Relaxed structures: amorphous In60Al24Ge16 oxide

A learned potential made each cell by melting and quenching, and DFT then relaxed it at 0 K.

A cell of the glass, with its volume free (Al9Ge6In23O60), relaxed in r2SCAN+rVV10:
98
Lattice="10.7764 0 0 0 10.7764 0 0 0 10.7764" pbc="T T T"
O 0.498 3.985 0.22
In 0.16 8.807 0.206
In 2.939 3.682 0.331
In 0.402 1.838 0.417
O 6.421 9.36 0.368
O 5.132 3.814 0.52
O 7.894 3.922 0.486
Al 5.156 10.576 0.557
O 10.373 6.594 0.755
O 9.035 9.017 0.898
O 3.679 9.784 0.914
O 2.41 1.86 1.031
In 3.674 7.632 0.959
In 8.039 10.74 1.314
Al 6.503 4.447 1.432
O 0.632 10.546 1.388
In 8.442 7.112 1.618
O 9.453 1.568 1.662
O 5.946 0.905 1.777
O 6.445 6.07 1.882
O 2.819 5.124 1.993
In 0.667 5.366 2.094
In 2.509 0.167 2.229
O 6.801 3.319 2.804
In 8.968 3.261 2.791
O 9.086 5.36 2.782
O 4.812 7.952 2.756
O 0.305 3.512 2.909
O 2.242 8.655 3.102
Ge 5.739 1.965 3.233
In 10.373 0.439 3.297
O 7.549 7.947 3.291
Al 6.045 6.774 3.44
O 4.127 2.749 3.462
Al 3.542 4.497 3.498
O 8.284 10.605 3.509
O 10.235 9.141 3.729
O 3.969 10.652 3.829
O 0.554 6.592 3.934
Al 3.852 8.894 3.868
O 1.497 1.109 3.951
O 4.677 5.686 4.139
Ge 0.903 8.289 4.23
Al 8.437 8.969 4.41
O 9.478 2.038 4.547
In 9.341 6.09 4.714
O 6.116 1.407 4.804
O 2.389 4.497 4.816
O 7.131 6.163 4.829
In 0.637 3.149 4.9
In 3.308 1.407 5.089
In 8.031 0.799 5.53
O 4.047 8.238 5.498
O 9.279 7.892 5.733
O 1.437 8.917 5.737
O 7.268 9.571 5.658
O 10.064 4.496 5.798
O 6.282 3.855 5.905
In 3.475 6.035 5.908
O 1.826 2.255 6.42
Ge 6.798 5.459 6.368
In 5.818 8.734 6.783
O 4.38 1.703 6.914
Al 2.744 8.876 6.947
O 9.668 0.292 7.03
Ge 5.856 2.649 7.089
O 5.529 6.452 7.144
O 7.203 1.555 7.341
O 3.753 4.431 7.284
O 8.256 5.703 7.293
Al 9.975 4.74 7.531
O 2.623 7.174 7.488
Ge 2.347 3.421 7.664
O 4.249 9.592 7.708
O 1.038 4.551 7.832
In 9.064 7.788 7.816
O 1.906 10.279 7.83
Al 0.189 10.47 8.098
O 7.174 8.562 8.424
In 3.503 0.598 8.598
In 8.942 1.557 8.592
O 5.955 3.611 8.613
O 9.3 3.581 8.665
O 10.23 6.195 8.653
In 4.821 5.4 8.936
O 10.469 8.937 8.853
O 2.708 2.521 9.128
In 1.509 6.409 9.057
O 0.008 0.898 9.405
O 3.061 5.357 9.945
O 4.962 0.884 9.993
Ge 6.667 8.008 10.03
O 5.079 7.207 10.085
O 7.82 1.01 10.247
In 6.376 2.431 10.298
In 9.454 4.956 10.315
O 7.867 6.775 10.337
O 1.925 7.779 10.629

A cell of the glass, with its volume free (Al9Ge6In23O60), relaxed in r2SCAN+rVV10:
98
Lattice="10.7542 0 0 0 10.7542 0 0 0 10.7542" pbc="T T T"
O 9.507 6.912 0.141
In 9.629 0.68 0.303
O 6.02 2.467 0.32
O 1.55 4.711 0.412
O 5.781 9.278 0.41
O 0.793 1.714 0.483
Al 7.491 3.359 0.512
In 7.954 8.878 0.604
O 6.397 6.702 0.798
O 10.241 9.537 0.879
O 4.426 4.762 1.071
O 7.861 0.156 1.433
O 3.253 1.796 1.481
In 8.263 6.035 1.727
Al 4.985 6.233 1.827
Al 4.898 9.178 1.897
O 3.967 7.622 1.987
O 3.325 9.967 2.041
In 4.897 2.906 2.069
O 7.33 4.013 2.145
O 1.122 7.527 2.088
In 0.998 5.406 2.318
O 9.812 4.778 2.45
O 8.424 7.954 2.444
Al 2.528 8.483 2.822
In 10.275 8.753 3.011
In 2.569 0.8 3.209
O 5.874 1.514 3.251
Al 8.628 3.759 3.331
O 5.949 9.308 3.293
O 5.7 6.14 3.404
In 7.481 0.234 3.522
O 8.925 2.103 3.685
O 1.336 9.752 3.659
O 2.265 5.141 3.78
O 1.398 2.394 3.879
O 4.313 3.388 4.246
O 9.365 10.255 4.197
Al 2.538 3.628 4.532
O 3.244 8.28 4.481
O 8.102 4.778 4.644
In 5.25 7.856 4.604
In 10.418 1.601 4.992
In 5.764 4.89 4.987
O 9.984 7.863 5.129
O 3.504 0.534 5.168
In 5.3 1.603 5.26
O 6.793 0.214 5.628
O 6.693 6.932 5.846
Al 9.494 9.493 5.796
In 2.288 9.654 5.753
O 4.295 6.05 6.023
O 6.671 3.434 6.153
O 1.376 6.479 6.166
O 1.137 0.841 6.267
O 2.295 3.491 6.281
Al 8.56 4.39 6.274
O 9.922 3.182 6.437
O 9.42 0.334 6.696
Ge 10.659 7.358 6.739
O 0.389 9.208 6.816
O 9.696 5.745 6.909
Ge 2.989 6.632 6.975
O 8.442 8.718 7.054
In 0.813 4.538 7.173
O 4.776 2.245 7.282
Ge 6.973 7.792 7.311
In 2.79 1.781 7.441
O 3.139 8.345 7.365
In 7.442 10.641 7.576
Al 0.323 0.098 7.696
O 5.855 9.045 7.795
Ge 6.195 3.204 7.883
O 7.988 4.202 7.994
O 2.424 5.581 8.298
O 1.954 0.237 8.533
O 7.097 1.784 8.523
In 9.161 2.485 8.5
O 10.714 7.29 8.576
O 7.339 6.835 8.762
O 5.451 4.451 8.948
O 10.246 0.856 9.036
O 10.696 3.959 9.102
In 9.259 5.774 9.14
In 4.178 8.853 9.232
O 2.527 2.932 9.394
O 4.423 0.184 9.574
O 4.615 6.734 9.616
O 7.913 10.203 9.646
In 3.475 4.821 9.923
Ge 6.22 5.942 9.869
Ge 1.046 3.211 10.364
O 7.657 4.915 10.431
O 2.362 9.007 10.377
In 6.267 0.52 10.501
In 2.621 0.46 10.621
In 0.554 8.068 10.551
O 8.906 2.582 10.685

A cell of the glass, with its volume free (Al9Ge6In23O60), relaxed in r2SCAN+rVV10:
98
Lattice="10.8237 0 0 0 10.8237 0 0 0 10.8237" pbc="T T T"
In 6.372 4.471 0.234
O 8.202 9.772 0.236
O 1.851 1.536 0.527
O 1.935 5.565 0.564
O 5.68 0.013 0.746
In 2.592 3.473 0.867
In 8.276 7.603 0.944
Ge 3.473 6.315 0.984
In 0.554 9.284 0.961
Al 8.763 0.402 1.071
Al 6.038 1.777 1.321
O 4.403 4.864 1.294
O 4.23 1.941 1.392
O 9.358 4.096 1.441
O 6.866 6.129 1.394
O 10.164 7.779 1.807
In 5.284 9.139 1.84
O 10.26 10.802 1.83
O 2.295 9.81 2.015
O 7.59 1.193 2.108
O 6.38 3.458 2.178
O 4.017 7.44 2.214
O 7.147 8.599 2.577
In 3.112 0.842 2.821
In 8.306 3.067 2.874
O 2.218 3.317 2.92
In 5.777 5.343 3.075
Al 10.543 7.305 3.483
O 4.404 10.015 3.521
O 9.855 5.59 3.611
In 0.002 0.366 3.748
In 2.597 8.491 3.69
O 10.04 2.374 3.789
O 1.395 6.643 3.766
In 0.439 4.096 3.929
O 0.516 9.031 4.078
Ge 7.351 8.156 4.28
O 4.374 1.922 4.359
Al 3.261 3.397 4.394
O 1.83 0.961 4.524
O 6.865 6.447 4.495
O 4.592 4.568 4.564
O 9.077 7.883 4.575
O 7.608 3.668 4.8
In 5.411 0.021 5.236
O 9.417 0.136 5.24
In 8.684 5.545 5.308
O 1.981 4.189 5.35
O 3.343 7.622 5.44
O 6.645 9.218 5.394
In 5.707 3.188 5.739
In 8.863 2.046 5.806
O 10.067 4.026 5.92
In 1.842 6.226 5.891
In 10.283 9.175 5.944
O 6.712 1.374 6.187
O 3.844 10.219 6.437
O 10.718 6.94 6.481
In 2.303 0.783 6.619
O 3.778 2.589 6.813
Al 3.71 8.529 6.902
O 0.851 10.194 7.104
O 8.284 5.991 7.37
O 6.423 3.685 7.638
O 5.123 7.924 7.745
O 9.328 8.727 7.701
O 1.339 2.454 7.804
O 2.457 5.176 7.841
O 9.024 2.316 7.877
In 10.515 3.872 7.886
O 2.301 8.105 7.897
Ge 2.852 3.464 8.012
Ge 9.617 7.012 8.082
In 6.962 1.707 8.418
Al 7.301 4.954 8.375
Al 1.369 9.48 8.707
O 10.671 5.801 8.849
O 7.679 10.558 8.81
O 2.321 0.156 9.012
O 5.291 0.413 9.031
Ge 5.295 7.357 9.327
Al 8.982 9.489 9.325
O 6.143 5.83 9.367
In 1.767 6.515 9.354
In 0.543 1.322 9.727
O 3.433 3.197 9.656
O 8.26 4.37 9.746
O 8.873 7.652 9.733
O 10.619 10.186 9.664
O 0.17 3.439 9.939
Al 6.42 10.228 10.024
In 3.77 1.072 10.223
O 3.797 6.913 10.165
O 1.37 8.357 10.177
O 6.411 2.466 10.506
O 5.935 8.53 10.461
O 9.259 1.638 10.698
Ge 9.405 3.407 10.706

A cell of the glass, with its volume free (Al10Ge6In22O60), relaxed in r2SCAN+rVV10:
98
Lattice="10.6475 0 0 0 10.6475 0 0 0 10.6475" pbc="T T T"
O 7.556 5.542 0.068
O 8.095 8.264 0.216
O 5.165 6.07 0.385
In 1.573 8.183 0.362
In 7.653 1.824 0.526
O 6.052 3.137 0.517
Al 6.712 7.037 0.63
O 4.132 1.339 0.965
In 9.585 4.676 1.057
In 4.494 10.025 1.104
Al 0.203 0.522 1.151
O 0.166 9.395 1.236
O 3.451 3.625 1.494
O 9.175 0.872 1.656
O 2.199 6.755 1.941
Al 5.087 2.552 1.993
O 10.017 6.629 1.968
In 9.152 8.461 1.992
In 4.019 5.523 2.147
O 2.734 9.266 2.273
O 1.197 1.247 2.409
O 8.331 3.693 2.406
O 0.605 4.33 2.363
O 6.927 6.971 2.376
O 6.577 1.531 2.558
Al 0.765 6.012 2.82
O 5.567 9.473 2.807
In 2.054 2.995 3.035
O 5.534 4.221 3.043
In 8.535 1.832 3.401
Al 2.732 7.85 3.41
O 4.228 1.859 3.546
O 4.397 7.162 3.516
In 7.387 5.15 3.603
O 8.022 9.01 3.555
Ge 6.116 7.962 3.713
In 1.991 10.576 3.783
O 2.871 4.635 4.105
In 5.714 0.355 4.263
O 1.403 6.787 4.275
O 10.445 10.483 4.396
O 9.304 5.433 4.47
In 4.535 3.514 4.797
O 6.646 6.626 4.903
O 2.751 8.963 4.856
O 7.748 0.521 4.963
O 2.079 1.642 5.049
Ge 8.902 9.77 4.953
O 9.527 2.585 5.087
O 5.841 8.924 5.349
Al 1.893 5.61 5.546
Ge 9.858 4.272 5.592
O 9.11 8.186 5.717
O 6.271 3.883 5.939
O 0.908 4.148 5.896
In 0.254 1.276 6.037
O 4.73 0.789 6.125
In 4.07 8.026 6.138
O 3.413 6.064 6.359
Al 3.166 1.539 6.616
O 3.613 3.245 6.674
In 7.22 7.674 6.674
O 9.511 10.345 6.831
O 0.893 6.44 7.021
O 8.872 4.278 7.088
O 1.839 0.405 7.187
Al 7.345 3.371 7.209
In 4.802 4.847 7.423
In 10.417 8.157 7.39
O 7.312 1.655 7.718
O 5.502 6.877 7.742
O 3.856 9.179 7.877
In 5.49 0.317 8.011
O 10.079 1.926 7.955
Ge 8.786 0.707 8.061
O 6.931 9.452 8.097
O 8.634 7.327 8.16
O 3.624 1.098 8.634
O 6.778 4.327 8.587
Ge 2.439 10.141 8.639
In 1.443 5.404 8.734
O 1.009 9.033 8.828
In 8.653 5.444 8.906
O 1.537 3.43 9.238
O 4.318 4.26 9.35
In 4.318 7.577 9.352
Al 0.122 2.426 9.509
O 8.794 10.624 9.645
O 2.53 6.753 9.805
O 10.41 5.615 9.946
Ge 7.297 9.504 9.87
In 3.268 2.611 10.188
Al 5.921 4.578 10.206
O 3.089 9.491 10.248
O 6.32 0.315 10.271
O 0.916 1.107 10.316
O 9.281 3.029 10.302
O 5.749 8.487 10.554

A cell of the glass, with its volume free (Al9Ge6In23O60), relaxed in r2SCAN+rVV10:
98
Lattice="10.8583 0 0 0 10.8583 0 0 0 10.8583" pbc="T T T"
O 10.746 2.378 0.084
In 1.739 5.124 0.099
In 7.622 8.225 0.074
O 8.91 9.884 0.281
O 3.159 6.722 0.472
Ge 9.118 2.383 0.584
O 9.139 6.74 0.557
In 5.111 6.107 0.674
O 3.556 1.594 0.911
O 8.211 3.961 0.882
O 0.081 5.09 1.381
O 0.699 7.999 1.392
In 2.66 8.658 1.387
Ge 4.209 3.327 1.451
O 6.18 7.696 1.489
O 1.263 10.767 1.471
O 4.478 10.067 1.584
O 2.573 3.952 1.673
In 10.259 9.607 1.784
O 8.612 1.785 2.119
O 5.574 2.261 2.074
Al 10.607 6.693 2.127
O 5.191 4.779 2.322
Al 4.75 0.729 2.472
In 7.186 3.28 2.866
Al 1.862 0.628 2.977
O 9.437 7.723 2.971
In 0.767 4.003 3.056
O 0.814 1.949 3.189
In 5.61 8.816 3.158
O 3.564 8.277 3.386
O 3.442 1.213 3.576
O 9.755 10.388 3.584
O 5.996 10.833 3.551
O 0.662 6.132 3.679
O 7.589 5.012 3.932
O 1.769 10.029 3.96
In 9.816 1.523 4.121
In 5.517 5.657 4.338
O 2.336 4.377 4.383
O 10.107 3.564 4.504
O 6.498 7.515 4.511
O 7.777 2.135 4.676
In 8.54 7.118 4.679
In 3.391 2.763 4.985
O 5.273 3.672 4.964
Ge 1.902 6.037 4.986
Ge 2.923 9.029 4.974
In 0.058 9.553 5.124
In 6.486 0.703 5.406
O 3.714 6.32 5.354
O 1.629 7.837 5.409
In 8.481 4.039 5.611
O 4.646 9.333 5.556
O 10.643 0.624 5.901
O 9.373 8.569 6.055
O 4.933 1.722 6.388
O 8.88 5.916 6.395
O 2.259 10.015 6.483
O 2.146 2.414 6.632
O 1.207 5.493 6.591
Al 5.67 3.481 6.748
O 6.17 5.278 6.695
O 6.849 10.301 7.036
Ge 5.445 9.247 7.172
O 7.365 3.001 7.277
In 4.291 6.129 7.349
In 3.276 0.852 7.424
Al 10.76 0.883 7.598
O 5.722 7.641 7.758
Al 9.588 8.761 7.784
O 10.159 2.56 7.881
In 1.109 3.711 7.876
O 4.335 4.031 7.89
In 7.496 6.371 7.917
Al 1.109 6.597 7.975
O 0.327 8.149 8.165
O 9.633 10.503 8.206
O 2.766 7.138 8.264
O 4.24 9.929 8.253
Al 8.587 3.051 8.532
In 2.162 9.181 8.489
O 1.35 0.58 8.642
O 8.356 8.064 8.797
O 8.708 4.719 9.087
O 4.367 1.521 9.156
O 0.712 5.379 9.156
Al 3.975 3.188 9.384
In 8.01 10.748 9.396
O 2.229 3.238 9.684
O 8.201 1.951 9.897
O 6.385 9.802 10.069
O 6.803 6.123 10.168
O 2.679 9.758 10.396
In 4.569 10.688 10.38
In 1.652 1.238 10.7
O 4.718 4.041 10.726
Ge 8.376 5.373 10.698

A cell of the glass, with its volume free (Al9Ge6In23O60), relaxed in r2SCAN+rVV10:
98
Lattice="10.6888 0 0 0 10.6888 0 0 0 10.6888" pbc="T T T"
In 4.846 2.128 0.004
O 4.001 0.111 0.102
O 0.847 6.759 0.113
O 10.199 9.348 0.414
O 5.78 3.913 0.486
O 7.429 10.08 0.485
Al 0.536 0.08 0.596
Al 2.556 6.782 0.809
O 2.903 2.741 1.076
O 4.144 5.933 1.146
O 9.992 1.174 1.178
O 0.467 3.802 1.184
Al 7.333 4.197 1.397
O 8.524 7.231 1.461
In 10.454 5.778 1.565
O 7.657 2.423 1.685
O 1.597 10.646 1.912
O 5.156 1.285 2.033
O 2.78 8.146 1.957
O 5.521 8.791 2.02
In 8.352 9.249 2.15
Al 2.147 3.927 2.234
O 1.876 5.66 2.173
O 8.862 4.541 2.46
In 3.117 1.115 2.566
In 9.97 2.672 2.577
O 6.427 5.235 2.655
Ge 4.681 5.455 2.719
Ge 6.643 1.526 2.867
Ge 4.216 8.558 3.104
In 1.194 8.923 3.11
O 1.333 2.717 3.323
O 7.564 0.166 3.398
O 3.728 4.179 3.428
O 10.217 6.867 3.373
O 10.016 9.705 3.386
In 8.085 6.277 3.477
O 4.335 6.832 3.828
O 3.138 9.838 3.831
O 7.67 8.2 3.984
O 6.334 2.596 4.207
O 9.402 2.222 4.525
O 3.52 1.771 4.584
O 5.211 9.146 4.848
In 9.144 0.135 4.897
O 1.52 7.684 4.864
Ge 10.659 6.4 5.007
O 1.072 5.029 5.136
In 1.653 2.887 5.309
Al 4.835 2.951 5.325
O 8.891 5.389 5.275
In 2.929 6.046 5.33
In 7.928 3.462 5.412
Ge 6.778 8.663 5.414
In 4.045 10.686 5.65
O 5.955 4.367 5.808
O 3.384 3.893 6.177
O 10.024 7.549 6.218
O 7.595 10.023 6.205
O 0.013 10.685 6.262
O 6.813 7.181 6.371
O 5.242 1.543 6.461
O 4.362 6.868 6.657
In 1.048 8.838 6.656
Al 5.689 5.687 6.942
O 8.304 2.287 7.134
O 2.766 9.962 7.088
O 1.431 2.468 7.28
In 8.538 6.553 7.3
O 1.893 6.701 7.326
In 6.73 0.75 7.712
In 10.359 1.368 7.805
Al 2.99 3.604 7.957
O 9.729 5.096 8.116
O 6.915 5.354 8.209
Al 3.422 6.687 8.152
O 4.294 5.04 8.289
O 0.519 8.548 8.633
O 5.376 10.089 8.575
O 9.025 10.565 8.805
In 3.254 0.179 8.867
O 3.645 2.277 8.934
In 8.196 3.775 8.858
In 0.633 6.125 8.873
O 1.881 4.409 9.122
O 8.77 7.614 9.247
Ge 9.765 9.071 9.427
O 6.823 2.027 9.477
O 9.788 2.529 9.495
O 1.197 0.708 9.734
O 3.366 7.16 9.815
In 5.22 5.579 10.083
In 1.201 2.804 10.217
O 6.256 7.34 10.273
In 8.379 1.129 10.573
Al 7.884 6.833 10.572
In 5.528 9.32 10.626
O 8.088 5.059 10.673
